Relaxed structures from a DFT study of these cases:
- the reaction RuCp2 → C10H9Ru* + H* (by C-H scission; RuCp2 = bis(cyclopentadienyl)ruthenium) on bare Mo(110)
- the reaction RuCp2 → Ru(C5H5)* + C5H5* (RuCp2 = bis(cyclopentadienyl)ruthenium) on bare Mo(110)
- bis(cyclopentadienyl)ruthenium adsorbed on bare Mo(110)

They can include metastable forms and reference structures, such as a clean host or a free molecule. Learned potentials proposed many of the starting structures, and made any amorphous part.

A slab (C10H10Mo64Ru), relaxed in r2SCAN+rVV10 with the first 32 atoms held:
85
Lattice="10.8912 0 0 -3.6304 10.2683 0 0 0 27.5" pbc="T T F"
Mo 0.908 1.284 6
Mo 3.63 1.284 6
Mo 6.353 1.284 6
Mo 9.076 1.284 6
Mo 0 3.851 6
Mo 2.723 3.851 6
Mo 5.446 3.851 6
Mo 8.168 3.851 6
Mo -0.908 6.418 6
Mo 1.815 6.418 6
Mo 4.538 6.418 6
Mo 7.261 6.418 6
Mo -1.815 8.985 6
Mo 0.908 8.985 6
Mo 3.63 8.985 6
Mo 6.353 8.985 6
Mo 0 0 8.223
Mo 2.723 0 8.223
Mo 5.446 0 8.223
Mo 8.168 0 8.223
Mo -0.908 2.567 8.223
Mo 1.815 2.567 8.223
Mo 4.538 2.567 8.223
Mo 7.261 2.567 8.223
Mo -1.815 5.134 8.223
Mo 0.908 5.134 8.223
Mo 3.63 5.134 8.223
Mo 6.353 5.134 8.223
Mo -2.723 7.701 8.223
Mo 0 7.701 8.223
Mo 2.723 7.701 8.223
Mo 5.446 7.701 8.223
Mo 6.331 1.274 10.417
Mo 9.061 1.278 10.441
Mo 5.446 3.85 10.437
Mo 1.83 6.423 10.441
Mo 4.56 6.427 10.417
Mo 0.902 8.982 10.448
Mo 6.359 8.987 10.448
Mo 0.894 1.297 10.465
Mo 3.611 1.292 10.455
Mo 8.191 3.842 10.468
Mo 0 3.85 10.523
Mo 2.7 3.859 10.467
Mo -0.894 6.404 10.466
Mo 7.28 6.409 10.454
Mo -1.815 8.985 10.457
Mo 3.63 8.984 10.456
Mo 4.585 2.531 12.545
Mo 6.307 5.168 12.546
Mo 2.706 0.013 12.57
Mo 5.423 0 12.587
Mo 7.222 2.563 12.593
Mo 3.67 5.138 12.593
Mo -2.707 7.687 12.57
Mo 0.028 7.707 12.582
Mo 2.72 7.748 12.553
Mo 5.468 7.7 12.587
Mo 4.54 10.22 12.553
Mo 7.233 10.264 12.582
Mo 9.945 2.476 12.688
Mo 1.787 2.582 12.731
Mo -1.788 5.121 12.728
Mo 0.944 5.223 12.686
C 8.399 3.002 14.449
C 2.492 4.687 14.446
H 2.762 2.382 14.643
H 7.286 2.698 14.597
H 3.607 4.989 14.594
H 8.129 5.306 14.645
C 2.185 3.295 14.946
C 8.707 4.395 14.947
Ru 0.001 3.845 15.058
H 9.427 1.156 15.286
C 9.319 2.231 15.337
C 1.573 5.458 15.335
H 1.464 6.534 15.283
C 1.689 3.359 16.293
C 9.205 4.332 16.294
C 9.57 2.977 16.529
C 1.325 4.714 16.528
H 1.652 2.539 16.996
H -1.648 5.152 16.996
H -0.912 2.58 17.447
H 0.916 5.111 17.447

A slab (C10H10Mo64Ru), relaxed in r2SCAN+rVV10 with the first 32 atoms held:
85
Lattice="10.8912 0 0 -3.6304 10.2683 0 0 0 27.5" pbc="T T F"
Mo 0.908 1.284 6
Mo 3.63 1.284 6
Mo 6.353 1.284 6
Mo 9.076 1.284 6
Mo 0 3.851 6
Mo 2.723 3.851 6
Mo 5.446 3.851 6
Mo 8.168 3.851 6
Mo -0.908 6.418 6
Mo 1.815 6.418 6
Mo 4.538 6.418 6
Mo 7.261 6.418 6
Mo -1.815 8.985 6
Mo 0.908 8.985 6
Mo 3.63 8.985 6
Mo 6.353 8.985 6
Mo 0 0 8.223
Mo 2.723 0 8.223
Mo 5.446 0 8.223
Mo 8.168 0 8.223
Mo -0.908 2.567 8.223
Mo 1.815 2.567 8.223
Mo 4.538 2.567 8.223
Mo 7.261 2.567 8.223
Mo -1.815 5.134 8.223
Mo 0.908 5.134 8.223
Mo 3.63 5.134 8.223
Mo 6.353 5.134 8.223
Mo -2.723 7.701 8.223
Mo 0 7.701 8.223
Mo 2.723 7.701 8.223
Mo 5.446 7.701 8.223
Mo 6.353 1.282 10.44
Mo 2.719 3.84 10.439
Mo 8.163 3.854 10.45
Mo -0.906 6.418 10.441
Mo 0.907 8.985 10.445
Mo 6.361 8.991 10.439
Mo 0.907 1.284 10.464
Mo 3.634 1.286 10.457
Mo 9.075 1.282 10.453
Mo 0.001 3.852 10.453
Mo 5.441 3.858 10.464
Mo 1.823 6.414 10.459
Mo 4.54 6.416 10.454
Mo 7.252 6.42 10.464
Mo -1.816 8.98 10.457
Mo 3.637 8.978 10.459
Mo 0.004 0.005 12.588
Mo 2.721 0.001 12.592
Mo 8.168 0.017 12.566
Mo 4.54 2.538 12.568
Mo -0.902 2.563 12.593
Mo 1.811 2.562 12.588
Mo 7.26 2.559 12.588
Mo -1.807 5.137 12.588
Mo 0.89 5.128 12.567
Mo 3.646 5.144 12.634
Mo 6.42 5.087 12.644
Mo -2.698 7.709 12.568
Mo 0.003 7.696 12.598
Mo 2.661 7.743 12.609
Mo 5.441 7.683 12.637
Mo 1.819 10.267 12.598
C 3.891 6.871 14.548
H 2.991 7.495 14.759
C 3.883 5.435 14.952
C 5.233 7.379 14.956
H 3.006 4.819 15.105
H 5.5 8.415 15.117
C 5.258 5.044 15.221
C 6.078 6.227 15.223
H 5.592 4.045 15.454
H 7.131 6.263 15.459
Ru 4.537 6.411 16.773
H 2.307 7.78 18.049
C 3.208 7.233 18.279
H 2.502 5.107 18.385
C 4.514 7.793 18.446
H 4.77 8.838 18.361
C 3.312 5.817 18.456
C 4.677 5.506 18.735
C 5.42 6.73 18.731
H 5.08 4.521 18.911
H 6.481 6.829 18.903

A slab (C10H10Mo64Ru), relaxed in r2SCAN+rVV10 with the first 32 atoms held:
85
Lattice="10.8912 0 0 -3.6304 10.2683 0 0 0 27.5" pbc="T T F"
Mo 0.908 1.284 6
Mo 3.63 1.284 6
Mo 6.353 1.284 6
Mo 9.076 1.284 6
Mo 0 3.851 6
Mo 2.723 3.851 6
Mo 5.446 3.851 6
Mo 8.168 3.851 6
Mo -0.908 6.418 6
Mo 1.815 6.418 6
Mo 4.538 6.418 6
Mo 7.261 6.418 6
Mo -1.815 8.985 6
Mo 0.908 8.985 6
Mo 3.63 8.985 6
Mo 6.353 8.985 6
Mo 0 0 8.223
Mo 2.723 0 8.223
Mo 5.446 0 8.223
Mo 8.168 0 8.223
Mo -0.908 2.567 8.223
Mo 1.815 2.567 8.223
Mo 4.538 2.567 8.223
Mo 7.261 2.567 8.223
Mo -1.815 5.134 8.223
Mo 0.908 5.134 8.223
Mo 3.63 5.134 8.223
Mo 6.353 5.134 8.223
Mo -2.723 7.701 8.223
Mo 0 7.701 8.223
Mo 2.723 7.701 8.223
Mo 5.446 7.701 8.223
Mo 0.909 1.262 10.444
Mo 5.45 3.86 10.432
Mo 8.167 3.852 10.449
Mo 1.814 6.426 10.435
Mo 4.557 6.44 10.408
Mo -1.833 8.965 10.421
Mo 0.89 8.999 10.446
Mo 3.616 8.993 10.448
Mo 3.62 1.295 10.506
Mo 6.321 1.301 10.489
Mo 9.07 1.285 10.462
Mo 0.013 3.839 10.466
Mo 2.732 3.837 10.472
Mo -0.892 6.406 10.465
Mo 7.264 6.411 10.459
Mo 6.348 8.987 10.453
Mo 3.658 5.128 12.539
Mo 2.699 7.724 12.528
Mo 8.155 0.011 12.573
Mo 7.243 2.597 12.593
Mo 9.972 2.55 12.564
Mo 6.383 5.135 12.58
Mo 9.072 5.114 12.589
Mo -0.013 7.696 12.568
Mo 5.437 7.715 12.556
Mo 8.15 7.7 12.568
Mo -0.965 10.217 12.596
Mo 7.255 10.247 12.581
Mo 5.448 0.007 12.663
Mo 0.953 5.091 12.696
Mo 1.775 2.523 12.751
Mo 4.583 2.629 12.812
C 2.544 5.11 14.543
C 1.51 4.041 14.636
C 3.875 4.405 14.631
Ru 3.764 0.989 14.661
H -0.076 8.132 14.951
H 2.382 9.317 15.042
C 2.181 2.801 15.096
H 0.549 4.245 15.111
H 4.674 4.967 15.113
H 2.413 6.024 15.12
C 3.616 3.061 15.25
C 0.171 9.074 15.436
C 1.469 9.69 15.501
H 1.628 2.182 15.791
H 4.08 2.98 16.231
C -0.696 9.777 16.311
C 5.024 0.486 16.446
H -1.745 9.566 16.454
H 5.839 1.136 16.723
C 3.685 0.536 16.931
H 3.294 1.26 17.631

A slab (C10H10Mo64Ru), relaxed in r2SCAN+rVV10 with the first 32 atoms held:
85
Lattice="10.8912 0 0 -3.6304 10.2683 0 0 0 27.5" pbc="T T F"
Mo 0.908 1.284 6
Mo 3.63 1.284 6
Mo 6.353 1.284 6
Mo 9.076 1.284 6
Mo 0 3.851 6
Mo 2.723 3.851 6
Mo 5.446 3.851 6
Mo 8.168 3.851 6
Mo -0.908 6.418 6
Mo 1.815 6.418 6
Mo 4.538 6.418 6
Mo 7.261 6.418 6
Mo -1.815 8.985 6
Mo 0.908 8.985 6
Mo 3.63 8.985 6
Mo 6.353 8.985 6
Mo 0 0 8.223
Mo 2.723 0 8.223
Mo 5.446 0 8.223
Mo 8.168 0 8.223
Mo -0.908 2.567 8.223
Mo 1.815 2.567 8.223
Mo 4.538 2.567 8.223
Mo 7.261 2.567 8.223
Mo -1.815 5.134 8.223
Mo 0.908 5.134 8.223
Mo 3.63 5.134 8.223
Mo 6.353 5.134 8.223
Mo -2.723 7.701 8.223
Mo 0 7.701 8.223
Mo 2.723 7.701 8.223
Mo 5.446 7.701 8.223
Mo 0.904 1.274 10.439
Mo 6.348 1.287 10.45
Mo 8.17 3.851 10.44
Mo -0.908 6.418 10.445
Mo 4.546 6.424 10.439
Mo 0.908 8.983 10.441
Mo 3.625 1.291 10.464
Mo 9.077 1.285 10.453
Mo 0.009 3.847 10.459
Mo 2.725 3.849 10.454
Mo 5.437 3.853 10.464
Mo 1.821 6.411 10.459
Mo 7.26 6.413 10.458
Mo -1.811 8.987 10.458
Mo 3.63 8.983 10.453
Mo 6.353 8.985 10.464
Mo 4.604 2.518 12.645
Mo 1.83 2.577 12.639
Mo 7.27 2.569 12.587
Mo 9.967 2.561 12.566
Mo -1.812 5.13 12.598
Mo 3.625 5.116 12.638
Mo 6.379 5.142 12.567
Mo 0.848 5.178 12.609
Mo -2.724 7.702 12.592
Mo 0.005 7.7 12.598
Mo 2.724 7.717 12.567
Mo 5.448 7.706 12.588
Mo -0.907 10.24 12.568
Mo 1.815 10.259 12.587
Mo 4.544 10.263 12.593
Mo 7.256 10.263 12.588
C 2.082 4.303 14.541
H 1.199 4.947 14.765
C 2.042 2.867 14.946
C 3.437 4.78 14.948
H 1.152 2.278 15.123
H 3.729 5.809 15.119
C 3.41 2.443 15.202
C 4.259 3.606 15.204
H 3.721 1.436 15.433
H 5.313 3.617 15.436
Ru 2.746 3.822 16.77
H 1.17 5.87 18.117
H 0.301 3.326 18.275
C 1.781 5.004 18.32
C 1.32 3.655 18.407
C 3.197 5.002 18.528
H 3.842 5.867 18.524
C 2.441 2.815 18.674
C 3.604 3.647 18.737
H 2.418 1.743 18.793
H 4.614 3.311 18.917

A slab (C10H10Mo64Ru), relaxed in r2SCAN+rVV10 with the first 32 atoms held:
85
Lattice="10.8912 0 0 -3.6304 10.2683 0 0 0 27.5" pbc="T T F"
Mo 0.908 1.284 6
Mo 3.63 1.284 6
Mo 6.353 1.284 6
Mo 9.076 1.284 6
Mo 0 3.851 6
Mo 2.723 3.851 6
Mo 5.446 3.851 6
Mo 8.168 3.851 6
Mo -0.908 6.418 6
Mo 1.815 6.418 6
Mo 4.538 6.418 6
Mo 7.261 6.418 6
Mo -1.815 8.985 6
Mo 0.908 8.985 6
Mo 3.63 8.985 6
Mo 6.353 8.985 6
Mo 0 0 8.223
Mo 2.723 0 8.223
Mo 5.446 0 8.223
Mo 8.168 0 8.223
Mo -0.908 2.567 8.223
Mo 1.815 2.567 8.223
Mo 4.538 2.567 8.223
Mo 7.261 2.567 8.223
Mo -1.815 5.134 8.223
Mo 0.908 5.134 8.223
Mo 3.63 5.134 8.223
Mo 6.353 5.134 8.223
Mo -2.723 7.701 8.223
Mo 0 7.701 8.223
Mo 2.723 7.701 8.223
Mo 5.446 7.701 8.223
Mo 0.917 1.266 10.441
Mo 8.16 3.849 10.445
Mo 5.453 3.867 10.432
Mo -0.894 6.376 10.44
Mo 4.554 6.439 10.409
Mo -1.823 8.95 10.424
Mo 3.613 8.996 10.445
Mo 6.346 8.991 10.445
Mo 3.62 1.289 10.502
Mo 6.325 1.311 10.484
Mo 9.069 1.29 10.461
Mo 0.014 3.837 10.462
Mo 2.736 3.836 10.474
Mo 1.799 6.426 10.452
Mo 7.26 6.412 10.455
Mo 0.887 8.999 10.451
Mo 2.735 7.717 12.52
Mo 8.147 0.02 12.569
Mo -0.9 2.55 12.563
Mo 7.256 2.624 12.588
Mo -1.808 5.142 12.599
Mo 3.652 5.135 12.562
Mo 6.402 5.148 12.583
Mo 5.431 7.727 12.559
Mo 8.118 7.707 12.551
Mo -1.006 10.17 12.587
Mo 7.23 10.251 12.57
Mo 5.453 0.025 12.658
Mo 1.788 2.534 12.739
Mo 0.981 5.075 12.727
Mo -0.017 7.734 12.708
Mo 4.593 2.689 12.802
H -0.365 6.038 13.735
C 0.048 9.011 14.532
Ru 3.616 1.049 14.567
C 2.549 5.066 14.578
C 1.558 3.96 14.667
C 3.907 4.414 14.667
H 2.32 9.392 14.664
C 1.297 9.61 15.033
H 4.696 5.014 15.116
C 2.292 2.746 15.182
H 0.624 4.132 15.194
H 2.382 5.975 15.154
C 3.712 3.071 15.305
H -1.985 9.159 15.469
C -0.936 9.417 15.516
H 1.753 2.209 15.955
H 4.246 2.931 16.242
C 4.694 0.004 16.275
C -0.32 10.158 16.563
H 5.441 0.499 16.877
H 2.81 0.301 17.428

A slab (C10H10Mo64Ru), relaxed in r2SCAN+rVV10 with the first 32 atoms held:
85
Lattice="10.8912 0 0 -3.6304 10.2683 0 0 0 27.5" pbc="T T F"
Mo 0.908 1.284 6
Mo 3.63 1.284 6
Mo 6.353 1.284 6
Mo 9.076 1.284 6
Mo 0 3.851 6
Mo 2.723 3.851 6
Mo 5.446 3.851 6
Mo 8.168 3.851 6
Mo -0.908 6.418 6
Mo 1.815 6.418 6
Mo 4.538 6.418 6
Mo 7.261 6.418 6
Mo -1.815 8.985 6
Mo 0.908 8.985 6
Mo 3.63 8.985 6
Mo 6.353 8.985 6
Mo 0 0 8.223
Mo 2.723 0 8.223
Mo 5.446 0 8.223
Mo 8.168 0 8.223
Mo -0.908 2.567 8.223
Mo 1.815 2.567 8.223
Mo 4.538 2.567 8.223
Mo 7.261 2.567 8.223
Mo -1.815 5.134 8.223
Mo 0.908 5.134 8.223
Mo 3.63 5.134 8.223
Mo 6.353 5.134 8.223
Mo -2.723 7.701 8.223
Mo 0 7.701 8.223
Mo 2.723 7.701 8.223
Mo 5.446 7.701 8.223
Mo 3.633 1.311 10.431
Mo 8.159 3.844 10.434
Mo 2.732 3.857 10.434
Mo 7.259 6.39 10.432
Mo 0.904 9.003 10.44
Mo 6.357 8.966 10.44
Mo 0.916 1.283 10.463
Mo 6.357 1.284 10.453
Mo 9.087 1.273 10.451
Mo 0 3.851 10.477
Mo 5.446 3.85 10.459
Mo -0.916 6.418 10.463
Mo 1.804 6.428 10.451
Mo 4.535 6.417 10.453
Mo -1.815 8.985 10.487
Mo 3.63 8.985 10.452
Mo 2.804 0.022 12.633
Mo 5.463 0.014 12.578
Mo 9.928 2.547 12.567
Mo 4.544 2.575 12.573
Mo 7.27 2.56 12.583
Mo 3.621 5.141 12.583
Mo 6.348 5.125 12.574
Mo 0.964 5.154 12.567
Mo 2.719 7.718 12.569
Mo 5.428 7.686 12.578
Mo 8.088 7.679 12.633
Mo 4.542 10.251 12.569
Mo 0.003 0.012 12.715
Mo 1.847 2.536 12.71
Mo 9.044 5.165 12.71
Mo -0.003 7.689 12.715
Ru -1.815 8.985 14.425
C 0.152 1.678 14.47
C -0.152 6.023 14.47
H 10.094 2.251 14.662
H 0.798 5.45 14.662
C 1.403 2.3 14.956
C -1.403 5.4 14.956
C 0.137 0.303 15.082
H 1.539 3.375 15.056
H 9.353 4.325 15.057
C -0.138 7.399 15.082
H 0.808 7.857 15.35
H 6.452 10.113 15.35
C 2.051 1.397 15.82
C -2.051 6.303 15.819
C 1.285 0.224 15.974
C -1.286 7.477 15.974
H 2.957 1.622 16.366
H 7.934 6.078 16.365
H -1.318 8.08 16.871
H -2.313 9.889 16.872
